Relaxed crystal structures

NaGdF4 (P3), relaxed in r2SCAN:
{"group": "P3", "cell": {"a": 6.004, "c": 7.204}, "sites": [["Gd", "1a", 0, 0, 0.25], ["Gd", "1a", 0, 0, 0.7373], ["Gd", "1b", "1/3", "2/3", -0.0129], ["Na", "1b", "1/3", "2/3", 0.4852], ["Na", "1c", "2/3", "1/3", 0.0918], ["Na", "1c", "2/3", "1/3", 0.5917], ["F", "3d", 0.0479, 0.6396, 0.2224], ["F", "3d", 0.0441, 0.6371, 0.7563], ["F", "3d", 0.2684, 0.0218, -0.008], ["F", "3d", 0.2692, 0.0299, 0.4928]]}

GdYF6 (P21/m), relaxed in r2SCAN:
{"group": "P2_1/m", "cell": {"a": 6.473, "b": 6.922, "c": 4.379, "beta": 90.74}, "sites": [["Gd", "2e", 0.3675, 0.25, 0.064], ["Y", "2e", 0.87, 0.25, 0.4365], ["F", "2e", 0.5263, 0.25, 0.5826], ["F", "2e", 0.016, 0.25, 0.9147], ["F", "4f", 0.1624, 0.0635, 0.3858], ["F", "4f", 0.6682, 0.0638, 0.1179]]}

LaGdF6 (P-6m2), relaxed in r2SCAN:
{"group": "P-6m2", "cell": {"a": 4.076, "c": 7.198}, "sites": [["Gd", "1c", "1/3", "2/3", 0], ["La", "1f", "2/3", "1/3", 0.5], ["F", "1a", 0, 0, 0], ["F", "1b", 0, 0, 0.5], ["F", "2h", "1/3", "2/3", 0.3225], ["F", "2i", "2/3", "1/3", 0.1656]]}

GdYF6 (Pmc21), relaxed in r2SCAN:
{"group": "Pmc2_1", "cell": {"a": 6.921, "b": 4.381, "c": 6.471}, "sites": [["Gd", "2a", 0, 0.8125, 0.3685], ["Y", "2b", 0.5, 0.6856, 0.631], ["F", "2a", 0, 0.3296, 0.5197], ["F", "2b", 0.5, 0.1616, 0.4776], ["F", "4c", 0.1894, 0.1368, 0.1658], ["F", "4c", 0.3164, 0.3694, 0.8354]]}

Ca2GdF7 (Immm), relaxed in r2SCAN:
{"group": "Immm", "cell": {"a": 3.89, "b": 11.421, "c": 5.696}, "sites": [["Gd", "2a", 0, 0, 0], ["Ca", "4g", 0, 0.3462, 0], ["F", "2c", 0.5, 0.5, 0], ["F", "4j", 0.5, 0, 0.2146], ["F", "8l", 0, 0.1733, 0.2252]]}

GdYF6 (P-3), relaxed in r2SCAN:
{"group": "P-3", "cell": {"a": 5.92, "c": 7.236}, "sites": [["Gd", "2d", "1/3", "2/3", 0.1262], ["Y", "2d", "1/3", "2/3", 0.6238], ["F", "6g", 0.4057, 0.3178, 0.1282], ["F", "6g", 0.4058, 0.3223, 0.622]]}

GdYF6 (P-1), relaxed in r2SCAN:
{"group": "P-1", "cell": {"a": 6.938, "b": 5.921, "c": 7.236, "alpha": 89.99, "beta": 58.58, "gamma": 115.25}, "sites": [["Gd", "2i", 0.334, 0.6668, 0.9575], ["Y", "2i", 0.3327, 0.6665, 0.4591], ["F", "2i", 0.4063, 0.3182, 0.9187], ["F", "2i", 0.4053, 0.3221, 0.4253], ["F", "2i", 0.6806, 0.0871, 0.7813], ["F", "2i", 0.679, 0.0842, 0.2888], ["F", "2i", 0.9155, 0.5952, 0.6642], ["F", "2i", 0.9132, 0.593, 0.1716]]}

LaGdF6 (P-6m2), relaxed in HSE06:
{"group": "P-6m2", "cell": {"a": 4.086, "c": 7.209}, "sites": [["Gd", "1c", "1/3", "2/3", 0], ["La", "1f", "2/3", "1/3", 0.5], ["F", "1a", 0, 0, 0], ["F", "1b", 0, 0, 0.5], ["F", "2h", "1/3", "2/3", 0.3223], ["F", "2i", "2/3", "1/3", 0.1666]]}
